Relaxed structures from a DFT study of these cases:
- an O vacancy near the interface of amorphous HfO2 on amorphous InGa3Zn2O8
- an O vacancy with added 2 H near the interface of amorphous HfO2 on amorphous InGa3Zn2O8

They can include metastable forms and reference structures, such as a clean host or a free molecule. Learned potentials proposed many of the starting structures, and made any amorphous part.

A periodic cell (Ga30H2Hf40In10O159Zn20, charge +2), relaxed in r2SCAN:
261
Lattice="11 0 0 0 11 0 0 0 25.96" pbc="T T T"
H 8.355 1.95 0.233
Ga 0.825 4.875 0.168
O 0.674 1.365 0.336
O 6.148 8.624 0.285
O 4.261 0.023 0.5
Ga 1.752 9.291 0.585
O 4.49 5.773 0.739
Zn 4.509 1.956 0.922
O 0.35 8.114 0.892
O 3.397 8.473 0.914
O 10.137 5.843 0.956
Zn 7.034 1.203 1.103
In 9.801 2.576 1.21
O 7.955 10.437 1.198
O 1.772 5.57 1.623
O 7.162 5.747 1.665
H 7.248 10.202 1.844
Zn 6.929 7.712 1.895
In 9.925 9.812 1.873
Zn 5.63 4.547 2.04
Ga 4.556 9.752 1.978
O 1.16 10.334 1.969
O 6.079 2.588 2.077
Ga 1.167 1.271 2.174
O 3.01 1.993 2.161
Ga 0.47 6.772 2.288
O 8.817 7.964 2.319
O 0.589 3.171 2.383
O 10.054 0.893 2.456
In 3.431 6.737 2.511
Ga 8.84 5.54 2.566
O 8.812 3.675 2.677
Zn 2.567 3.825 2.719
O 5.979 10.823 2.686
O 5.187 7.976 2.884
O 1.7 7.854 3.135
O 4.187 4.855 3.357
O 3.472 10.117 3.453
Zn 7.421 2.729 3.623
O 10.517 5.83 3.563
Zn 3.701 0.998 3.735
Ga 1.605 9.652 3.767
Ga 0.142 4.115 3.956
O 10.302 9.618 4.022
O 1.292 0.708 4.133
O 8.074 6.093 4.234
Ga 6.675 10.64 4.359
In 8.982 7.987 4.499
In 10.133 0.763 4.572
O 1.868 4.334 4.574
Ga 5.406 7.853 4.745
O 7.029 8.89 4.724
O 7.997 0.962 4.794
O 3.444 6.869 4.884
O 10.281 2.938 5.06
O 6.531 3.558 5.054
Ga 3.467 5.023 5.193
O 3.625 2.034 5.276
Ga 7.186 5.168 5.527
O 1.647 9.279 5.606
O 5.853 6.394 5.735
O 5.812 0.265 5.856
In 1.896 1.262 6.121
Zn 5.046 2.885 6.187
Ga 2.753 7.971 6.173
O 9.717 7.884 6.44
O 4.558 8.659 6.356
O 10.841 0.309 6.574
Ga 7.43 1.066 6.69
Zn 0.025 9.275 6.689
Ga 10.422 3.398 6.835
O 4.055 4.503 6.867
Ga 4.749 10.369 7.059
O 7.947 5.149 7.227
O 10.535 5.152 7.279
O 3.05 0.004 7.407
O 1.03 2.669 7.371
Zn 5.649 7.193 7.436
O 6.314 2.276 7.536
O 9.066 2.285 7.535
Ga 9.113 6.594 7.611
O 2.021 7.395 7.741
O 8.32 10.717 7.684
Ga 9.898 0.613 8.197
O 7.406 7.611 8.22
Zn 0.916 5.845 8.32
O 5.816 10.407 8.529
In 7.673 3.578 8.652
O 0.405 9.795 8.652
Ga 4.195 4.638 8.807
Ga 7.445 9.399 8.813
O 4.537 6.623 8.904
Ga 2.209 10.312 8.912
Zn 1.767 2.655 9.066
Zn 5.471 1.473 9.152
O 3.776 2.831 9.155
O 10.197 6.888 9.207
Ga 2.846 7.36 9.476
O 6.015 4.598 9.592
O 2.363 5.43 9.627
O 3.474 9.147 9.572
O 1.953 0.754 9.98
O 9.893 0.992 10.021
Ga 10.712 8.68 10.007
O 7.161 2.032 10.067
O 8.931 9.333 10.095
In 6.326 6.622 10.197
O 8.853 4.154 10.423
O 6.411 8.823 10.455
O 1.333 7.824 10.608
Ga 9.55 5.862 10.676
Ga 4.847 9.841 10.706
O 4.852 0.658 10.768
O 1.115 3.122 10.79
Ga 8.29 0.92 10.998
Zn 0.474 0.447 11.131
In 3.342 1.963 11.207
O 8.15 6.863 11.185
Zn 7.197 3.471 11.521
Ga 1.842 4.771 11.451
O 3.555 3.994 11.698
O 10.959 5.313 11.704
Ga 7.94 8.806 11.665
O 0.072 9.595 11.847
O 5.078 6.664 11.874
In 10.242 3.144 12.018
O 7.678 10.674 12.197
O 4.491 9.325 12.41
O 8.33 2.1 12.485
Ga 4.74 5.041 12.536
Ga 1.131 8.034 12.496
O 10.965 1.289 12.815
O 2.108 6.318 12.832
O 2.818 0.93 12.935
O 6.269 4.138 12.994
Zn 5.693 8.029 13.197
O 1.294 3.733 13.329
O 10.588 7.405 13.422
O 7.588 8.253 13.37
Zn 10.369 10.402 13.453
Zn 3.438 10.207 13.636
O 9.708 4.18 13.842
Hf 0.241 5.514 13.881
Hf 7.405 0.806 14.065
Hf 1.547 1.941 14.077
O 2.092 8.607 14.079
O 4.309 5.224 14.389
Zn 8.921 7.465 14.509
O 5.717 2.033 14.704
Hf 3.178 6.905 14.707
O 8.918 10.678 14.71
Hf 5.769 4.02 15.049
O 4.923 7.92 14.981
O 0.544 10.81 15.044
O 8.445 2.135 15.329
O 6.114 10.612 15.252
O 1.669 5.647 15.371
O 3.014 2.416 15.494
O 3.3 10.55 15.537
O 7.355 5.053 15.65
O 10.087 5.936 15.641
O 0.369 2.235 15.727
Hf 9.161 4.064 15.836
Hf 9.939 0.855 16.068
Hf 4.592 0.974 16.083
O 7.962 7.873 16.143
Hf 1.566 9.455 16.139
Hf 6.173 8.854 16.395
O 2.702 7.652 16.61
O 0.004 8.106 16.703
Hf 1.827 2.99 17.13
O 5.418 3.998 17.067
O 10.974 4.12 17.091
Hf 0.702 6.207 17.072
O 10.136 10.383 17.46
O 5.941 1.23 17.582
O 5.508 7.189 17.577
Hf 9.145 8.496 17.708
O 9.538 1.855 17.847
O 8.465 4.284 17.786
Hf 6.859 5.61 17.815
O 3.496 1.874 17.88
O 4.951 9.722 17.904
O 7.509 9.713 17.857
O 2.175 10.041 17.911
O 2.198 4.817 18.013
Hf 3.703 8.078 18.424
O 1.053 1.752 18.54
O 8.258 6.858 18.695
Hf 5.258 2.832 18.783
Hf 10.081 3.668 18.915
O 10.779 5.776 18.93
O 1.685 7.516 19.015
Hf 6.415 10.943 19.145
Hf 10.102 0.433 19.192
Hf 2.691 0.481 19.279
O 6.197 4.691 19.508
O 10.154 8.447 19.526
O 3.86 6.402 19.638
O 6.912 2.088 19.77
Hf 1.798 5.616 19.909
O 4.626 0.938 19.989
O 3.3 9.407 20.12
O 8.38 10.816 20.064
O 0.789 10.803 20.166
O 0.781 3.875 20.314
O 9.873 2.084 20.415
O 4.173 3.456 20.431
O 8.96 4.581 20.399
Hf 9.485 6.584 20.432
Hf 0.993 8.794 20.506
O 6.141 9.77 20.852
O 2.373 1.55 21.126
Hf 7.53 3.379 21.154
Hf 4.712 5.336 21.183
O 0.405 6.809 21.291
O 8.046 7.731 21.327
Hf 0.565 2.244 21.471
Hf 8.102 9.678 21.723
O 2.663 5.641 21.759
Hf 4.44 9.098 21.863
O 10.291 9.475 21.887
Hf 4.154 2.018 21.985
O 6.607 4.967 22.045
O 5.255 7.205 21.979
O 2.268 8.509 22.195
O 6.176 2.205 22.476
O 4.334 0 22.622
O 9.083 5.894 22.716
O 8.629 2.836 22.835
O 4.2 3.982 22.918
Hf 7.154 6.776 22.943
O 0.473 3.481 23.049
Hf 1.614 6.819 23.069
O 0.407 0.946 23.217
O 6.876 8.869 23.331
O 8.684 10.661 23.468
Hf 9.7 4.317 23.737
Hf 10.683 10.132 23.703
O 3.083 1.701 24.002
O 0.268 8.18 23.972
O 4.23 8.935 24.054
Hf 7.004 2.403 24.25
O 0.259 5.804 24.528
O 5.774 6.074 24.486
O 3.069 6.43 24.453
Hf 1.216 2.232 24.64
Hf 3.628 10.804 24.551
Hf 4.078 4.567 24.78
O 8.011 4.107 24.903
O 8.182 7.239 24.891
O 1.755 10.189 24.93
Hf 7.584 9.714 25.041
O 6.676 0.57 25.064
O 5.364 3.062 25.368
Hf 10.113 7.357 25.391
Hf 4.607 7.511 25.403
O 10.625 3.526 25.49
O 2.302 3.857 25.451
O 9.622 9.484 25.508
Zn 7.26 5.627 25.743

A periodic cell (Ga30H2Hf40In10O159Zn20, charge +2), relaxed in r2SCAN:
261
Lattice="11 0 0 0 11 0 0 0 25.96" pbc="T T T"
O 6.307 8.315 0.029
Ga 0.908 4.871 0.177
O 0.663 1.387 0.446
Ga 1.765 9.287 0.621
O 4.409 10.984 0.554
O 4.517 5.732 0.734
O 0.419 8.07 0.86
O 3.45 8.474 0.874
Zn 4.778 1.904 0.965
O 10.273 5.811 0.981
O 7.694 10.043 1.249
In 9.915 2.618 1.294
Zn 7.3 0.901 1.693
O 1.844 5.524 1.673
O 7.183 5.823 1.708
Zn 7.034 7.9 1.825
In 9.762 9.801 1.839
O 1.01 10.368 1.943
O 6.273 2.614 2.084
Zn 5.726 4.565 2.126
Ga 4.529 9.791 2.053
Ga 1.46 1.284 2.173
O 3.203 2.028 2.173
Ga 0.517 6.762 2.285
O 8.954 7.802 2.345
O 9.312 0.92 2.378
O 0.661 3.071 2.492
In 3.486 6.767 2.461
Ga 8.883 5.644 2.581
O 8.885 3.764 2.659
Zn 2.666 3.842 2.752
O 5.231 8.097 2.845
O 5.778 0.07 2.96
O 1.734 7.89 3.093
O 4.265 4.916 3.385
O 3.338 10.207 3.397
O 10.592 5.844 3.6
Zn 4.087 1.013 3.733
Zn 7.536 2.837 3.673
Ga 1.522 9.678 3.726
Ga 0.215 4.144 3.997
O 10.238 9.685 3.963
O 1.172 0.753 4.06
O 8.147 6.085 4.307
In 10.083 0.819 4.51
In 9.028 7.984 4.521
Ga 6.737 10.668 4.464
O 1.949 4.352 4.596
Ga 5.426 7.897 4.722
O 7.075 8.904 4.69
O 3.479 6.949 4.846
O 8.011 1.015 4.898
O 10.273 2.979 5.057
O 6.539 3.59 5.074
Ga 3.533 5.106 5.196
O 3.659 1.991 5.26
Ga 7.192 5.197 5.563
O 1.611 9.322 5.565
O 5.858 6.436 5.717
O 5.859 0.277 5.955
In 1.894 1.25 6.04
Ga 2.761 8.048 6.134
Zn 5.038 2.897 6.202
O 4.572 8.716 6.336
O 10.822 0.338 6.536
O 9.749 7.914 6.456
Zn 0.025 9.326 6.699
Ga 7.463 1.122 6.77
Ga 10.436 3.405 6.842
O 4.09 4.545 6.862
Ga 4.748 10.401 7.113
O 1.05 2.657 7.335
O 7.94 5.192 7.267
O 10.54 5.164 7.281
O 3.029 0.014 7.387
Zn 5.66 7.242 7.423
O 6.318 2.337 7.567
O 9.08 2.311 7.568
Ga 9.12 6.627 7.621
O 2.035 7.453 7.704
O 8.335 10.752 7.742
Ga 9.942 0.624 8.212
O 7.415 7.658 8.208
Zn 0.928 5.896 8.284
O 5.808 10.433 8.589
In 7.686 3.619 8.686
O 0.39 9.856 8.654
Ga 4.207 4.676 8.802
Ga 7.454 9.431 8.837
O 4.55 6.669 8.887
Ga 2.207 10.353 8.912
Zn 1.777 2.674 9.036
O 3.779 2.868 9.138
Zn 5.481 1.532 9.177
O 10.209 6.92 9.202
Ga 2.858 7.406 9.446
O 6.011 4.634 9.599
O 2.373 5.478 9.592
O 3.482 9.192 9.558
O 1.96 0.79 9.983
O 9.922 1.024 10.04
Ga 10.718 8.716 10.011
O 7.182 2.058 10.085
O 8.943 9.359 10.112
In 6.331 6.654 10.192
O 8.868 4.175 10.441
O 6.424 8.843 10.465
O 1.348 7.869 10.584
Ga 9.563 5.887 10.672
Ga 4.867 9.889 10.69
O 4.856 0.708 10.78
O 1.137 3.16 10.77
Ga 8.312 0.933 11.002
Zn 0.5 0.473 11.159
In 3.343 2.012 11.2
O 8.16 6.883 11.174
Ga 1.854 4.828 11.414
Zn 7.233 3.477 11.561
O 3.557 4.046 11.665
O 10.982 5.347 11.681
Ga 7.95 8.821 11.672
O 0.085 9.625 11.84
O 5.09 6.7 11.871
In 10.278 3.148 12.003
O 7.684 10.691 12.2
O 4.507 9.371 12.397
O 8.368 2.102 12.495
Ga 4.753 5.073 12.513
Ga 1.149 8.068 12.481
O 2.111 6.352 12.804
O 2.852 0.975 12.937
O 0.013 1.309 12.851
O 6.24 4.122 12.992
Zn 5.695 8.07 13.197
O 1.309 3.771 13.328
O 10.596 7.444 13.4
O 7.593 8.265 13.368
Zn 10.366 10.406 13.458
Zn 3.452 10.237 13.636
O 9.714 4.204 13.792
Hf 0.239 5.55 13.853
Hf 7.423 0.81 14.069
Hf 1.608 2.003 14.08
O 2.116 8.634 14.057
O 4.28 5.246 14.354
Zn 8.937 7.511 14.511
O 5.749 2.02 14.7
Hf 3.179 6.931 14.688
O 8.905 10.668 14.726
Hf 5.688 4.006 15.044
O 4.92 7.946 14.975
O 0.471 10.698 15.067
O 8.504 2.138 15.321
O 1.655 5.687 15.346
O 6.116 10.611 15.28
O 3.096 2.507 15.485
O 3.278 10.604 15.534
O 7.279 5.059 15.608
O 10.058 5.966 15.603
O 0.496 2.094 15.779
Hf 9.096 4.111 15.768
Hf 9.949 0.826 16.091
Hf 4.609 0.985 16.089
O 7.959 7.908 16.134
Hf 1.57 9.442 16.144
Hf 6.167 8.849 16.415
O 2.71 7.658 16.6
O 10.998 8.098 16.724
O 10.95 4.088 17
Hf 1.845 2.974 17.138
O 5.395 3.918 17.051
Hf 0.674 6.191 17.051
O 5.486 7.147 17.547
O 10.077 10.369 17.51
O 5.923 1.166 17.626
O 8.441 4.245 17.705
Hf 9.129 8.476 17.728
Hf 6.836 5.579 17.804
O 3.475 1.835 17.881
O 9.521 1.812 17.879
O 7.474 9.667 17.926
O 2.126 10.085 17.907
O 2.17 4.805 18.006
O 4.939 9.666 17.958
Hf 3.696 8.035 18.417
O 1.03 1.811 18.603
O 8.24 6.815 18.66
Hf 5.248 2.801 18.794
Hf 10.069 3.621 18.852
O 10.762 5.733 18.89
O 1.665 7.484 18.988
Hf 6.374 10.89 19.21
Hf 10.039 0.401 19.25
Hf 2.623 0.489 19.303
O 6.1 4.694 19.455
O 10.132 8.411 19.549
O 3.847 6.405 19.66
O 6.886 2.038 19.791
Hf 1.777 5.59 19.904
O 4.576 0.906 20.016
O 3.241 9.37 20.105
O 8.339 10.767 20.13
O 8.855 4.508 20.227
O 0.741 10.762 20.177
O 4.125 3.422 20.408
O 0.703 3.893 20.357
Hf 9.468 6.484 20.405
O 9.799 2.073 20.472
Hf 0.978 8.745 20.482
O 6.125 9.743 20.994
O 2.301 1.568 21.172
Hf 7.619 3.251 21.191
Hf 4.724 5.286 21.159
O 0.408 6.782 21.264
O 8.029 7.648 21.293
Hf 0.499 2.289 21.533
O 2.656 5.583 21.742
Hf 8.106 9.584 21.786
Hf 4.345 9.002 21.853
O 10.229 9.457 21.945
Hf 4.139 1.98 21.957
O 6.618 4.846 21.993
O 5.283 7.148 22.014
O 2.255 8.447 22.184
O 9.139 5.681 22.437
O 6.19 2.103 22.476
O 4.217 10.934 22.567
O 8.638 2.839 22.928
O 4.204 3.918 22.887
Hf 7.236 6.604 22.905
O 0.407 3.466 23.149
Hf 1.613 6.75 23.053
O 0.372 0.918 23.273
H 5.922 0.125 23.443
O 7.227 8.616 23.508
O 8.611 10.76 23.527
Hf 10.628 10.116 23.738
Hf 9.629 4.389 23.886
O 3.091 1.663 24.041
O 0.286 8.166 23.976
O 4.267 8.895 24.024
Hf 7.079 2.249 24.284
O 6.064 0.232 24.408
O 3.1 6.33 24.396
O 0.315 5.771 24.521
O 5.799 5.906 24.462
Hf 3.706 10.781 24.575
Hf 1.219 2.189 24.676
O 8.495 6.409 24.712
Hf 4.128 4.457 24.754
O 1.801 10.224 24.994
O 8.053 3.8 25.146
Hf 7.5 9.806 25.137
O 5.421 2.946 25.326
Hf 4.627 7.405 25.344
Hf 10.161 7.299 25.397
O 2.329 3.812 25.464
O 9.526 9.344 25.478
O 10.664 3.512 25.563
Zn 7.184 5.398 25.82
H 7.891 1.215 25.857

A periodic cell (Ga30H2Hf40In10O159Zn20, charge +3, net moment 1 μB), relaxed in r2SCAN:
261
Lattice="11 0 0 0 11 0 0 0 25.96" pbc="T T T"
H 8.156 3.471 0.06
O 5.867 8.648 0.444
O 1.02 1.469 0.517
Ga 1.662 9.274 0.487
O 4.077 10.874 0.61
O 4.42 5.571 0.677
O 0.227 8.088 0.68
O 9.723 5.996 0.886
O 3.212 8.29 0.918
Zn 4.899 1.607 1.06
O 7.646 10.586 1.069
Zn 7.817 1.559 1.305
In 10.374 2.697 1.407
O 1.661 5.648 1.475
O 7.057 5.704 1.688
H 6.897 10.503 1.718
In 9.777 9.855 1.778
Zn 6.837 7.668 1.927
O 1.03 10.296 1.905
Ga 0.263 6.739 2.043
Ga 4.458 9.549 1.956
O 6.272 2.575 2.069
Zn 5.553 4.494 2.09
Ga 1.676 1.131 2.23
O 9.565 0.932 2.34
O 3.402 1.808 2.366
O 8.645 8.16 2.356
O 8.817 3.577 2.511
Ga 8.767 5.436 2.529
In 3.208 6.635 2.599
O 0.949 3.013 2.718
O 5.072 7.842 2.884
O 5.772 10.764 2.87
O 1.424 7.747 3.118
O 10.5 5.701 3.405
O 3.313 9.912 3.43
O 4.194 4.869 3.48
Zn 2.968 3.281 3.554
Zn 7.5 2.715 3.687
Ga 1.415 9.532 3.725
Zn 4.113 0.623 3.871
O 10.271 9.657 3.963
O 1.23 0.63 4.075
Ga 0.356 4.199 4.055
O 8.073 6.061 4.212
Ga 6.734 10.561 4.409
In 10.121 0.815 4.462
In 8.96 7.987 4.455
Ga 5.296 7.849 4.733
O 7.996 0.935 4.824
O 6.971 8.805 4.793
O 1.971 4.44 4.885
O 3.362 6.999 4.876
O 10.298 2.998 5.013
O 3.594 1.978 5.149
O 6.516 3.538 5.052
Ga 3.63 5.227 5.351
Ga 7.14 5.171 5.499
O 1.57 9.329 5.611
O 5.7 6.314 5.686
O 5.776 0.258 5.842
In 1.861 1.128 6.059
Zn 4.997 2.84 6.178
Ga 2.702 8.075 6.212
O 9.707 7.851 6.386
O 4.543 8.655 6.398
O 10.774 0.31 6.504
Ga 7.439 1.084 6.704
Zn 10.931 9.3 6.664
Ga 10.446 3.364 6.809
O 4.12 4.468 6.945
Ga 4.768 10.358 7.097
O 7.896 5.185 7.2
O 1.023 2.559 7.342
O 10.514 5.107 7.322
Zn 5.669 7.175 7.413
O 3.058 10.996 7.393
O 6.291 2.278 7.524
O 9.044 2.288 7.498
Ga 9.113 6.585 7.589
O 8.316 10.715 7.676
O 2.027 7.387 7.751
Ga 9.902 0.622 8.17
O 7.402 7.625 8.2
Zn 0.917 5.843 8.314
In 7.679 3.596 8.622
O 0.395 9.822 8.62
O 5.828 10.432 8.556
Ga 7.454 9.408 8.812
Ga 4.22 4.636 8.868
O 4.563 6.619 8.905
Ga 2.204 10.313 8.906
Zn 1.778 2.64 9.032
Zn 5.474 1.496 9.168
O 3.784 2.828 9.177
O 10.203 6.911 9.176
Ga 2.864 7.363 9.477
O 3.492 9.154 9.537
O 2.375 5.446 9.633
O 6.044 4.596 9.65
O 1.968 0.749 9.978
O 9.9 1.014 9.991
O 7.178 2.049 10.037
Ga 10.719 8.7 9.984
O 8.944 9.348 10.079
In 6.343 6.646 10.2
O 8.868 4.178 10.388
O 6.425 8.843 10.457
Ga 9.564 5.884 10.65
O 1.339 7.861 10.594
Ga 4.854 9.863 10.684
O 4.871 0.678 10.793
O 1.126 3.128 10.759
Ga 8.307 0.957 10.984
Zn 0.469 0.474 11.111
In 3.339 1.972 11.209
O 8.172 6.887 11.177
Ga 1.847 4.77 11.44
Zn 7.182 3.517 11.467
O 3.569 4.01 11.693
O 10.967 5.33 11.688
Ga 7.96 8.839 11.654
O 0.072 9.626 11.849
O 5.069 6.684 11.857
In 10.236 3.186 12.003
O 7.731 10.707 12.196
O 4.46 9.329 12.376
O 8.319 2.152 12.467
Ga 4.747 5.063 12.528
Ga 1.135 8.072 12.482
O 10.95 1.325 12.788
O 2.118 6.351 12.825
O 2.805 0.954 12.938
O 6.304 4.195 12.976
Zn 5.688 8.059 13.158
O 1.299 3.758 13.296
O 7.577 8.285 13.348
O 10.595 7.42 13.403
Zn 10.368 10.457 13.445
Zn 3.451 10.239 13.614
O 9.72 4.22 13.854
Hf 0.262 5.54 13.869
Hf 7.426 0.864 14.051
Hf 1.521 1.962 14.066
O 2.09 8.645 14.071
O 4.344 5.253 14.389
Zn 8.931 7.491 14.449
O 5.723 2.087 14.685
Hf 3.192 6.931 14.677
O 8.938 10.742 14.722
Hf 5.839 4.071 15.013
O 4.93 7.962 14.952
O 0.571 10.909 15.047
O 6.121 10.663 15.213
O 8.434 2.196 15.342
O 1.702 5.657 15.36
O 2.983 2.421 15.483
O 3.335 10.573 15.526
O 0.314 2.35 15.694
O 7.411 5.103 15.662
O 10.138 5.969 15.652
Hf 9.223 4.103 15.859
Hf 9.941 0.933 16.08
Hf 4.598 1.029 16.059
O 7.992 7.961 16.07
Hf 1.595 9.515 16.102
Hf 6.186 8.909 16.333
O 2.716 7.679 16.584
O 0.035 8.17 16.661
Hf 0.757 6.27 17.048
Hf 1.835 3.037 17.116
O 5.47 4.049 17.052
O 0.006 4.164 17.138
O 5.535 7.218 17.533
O 10.156 10.462 17.465
O 5.947 1.265 17.563
Hf 9.17 8.606 17.598
O 8.505 4.373 17.834
Hf 6.848 5.629 17.776
O 7.529 9.797 17.785
O 3.515 1.921 17.86
O 9.541 1.913 17.881
O 4.968 9.738 17.869
O 2.155 10.078 17.905
O 2.25 4.853 18.005
Hf 3.751 8.082 18.379
O 1.071 1.784 18.514
O 8.265 6.983 18.614
Hf 5.292 2.877 18.77
Hf 10.103 3.723 18.949
O 10.828 5.828 18.903
O 1.714 7.519 18.958
Hf 6.404 10.953 19.109
Hf 2.681 0.539 19.238
Hf 10.061 0.462 19.23
O 6.197 4.767 19.502
O 10.184 8.583 19.477
O 3.891 6.446 19.648
O 6.943 2.18 19.754
Hf 1.837 5.62 19.892
O 4.642 0.957 19.96
O 3.285 9.406 20.066
O 8.322 10.857 20.076
Hf 9.484 6.737 20.219
O 0.772 10.835 20.175
O 0.807 3.897 20.309
O 9.869 2.139 20.446
O 4.165 3.471 20.39
Hf 1.089 8.832 20.393
O 9.043 4.718 20.521
O 6.122 9.681 20.753
O 2.377 1.567 21.107
Hf 7.618 3.416 21.183
Hf 4.765 5.322 21.165
O 0.371 6.899 21.246
Hf 0.584 2.27 21.507
O 8.224 7.707 21.506
O 2.674 5.682 21.761
Hf 4.421 9.056 21.818
Hf 8.023 9.753 21.782
Hf 4.187 1.975 21.926
O 6.702 5.01 22.042
O 5.254 7.168 22.007
O 10.07 9.726 22.014
O 2.258 8.548 22.134
O 6.255 2.086 22.382
O 4.329 10.926 22.51
O 8.667 2.884 22.881
O 4.332 3.945 22.857
Hf 7.098 6.83 23.01
Hf 1.551 6.887 22.976
O 0.599 3.524 23.058
O 0.364 1.016 23.279
O 6.809 8.906 23.259
O 8.338 0.032 23.61
O 8.97 5.976 23.598
Hf 10.658 10.199 23.807
O 3.177 1.637 23.916
Hf 9.843 4.202 23.899
O 0.162 8.212 23.877
Hf 7.132 1.812 24.086
O 4.192 8.819 24.056
O 0.326 5.783 24.525
O 5.767 5.989 24.509
Hf 3.851 10.783 24.531
O 2.879 6.405 24.561
O 6.009 0.191 24.729
Hf 1.357 2.194 24.678
Hf 4.451 4.273 24.782
O 1.753 10.239 24.872
O 8.007 3.879 25.147
O 7.86 7.534 25.109
Hf 7.345 9.632 25.107
Hf 9.902 7.281 25.206
O 5.561 2.739 25.278
O 2.552 3.774 25.314
O 10.667 3.321 25.45
O 9.473 9.557 25.435
Hf 4.478 7.394 25.465
Ga 1.722 5.356 25.677
Zn 7.324 5.66 25.761
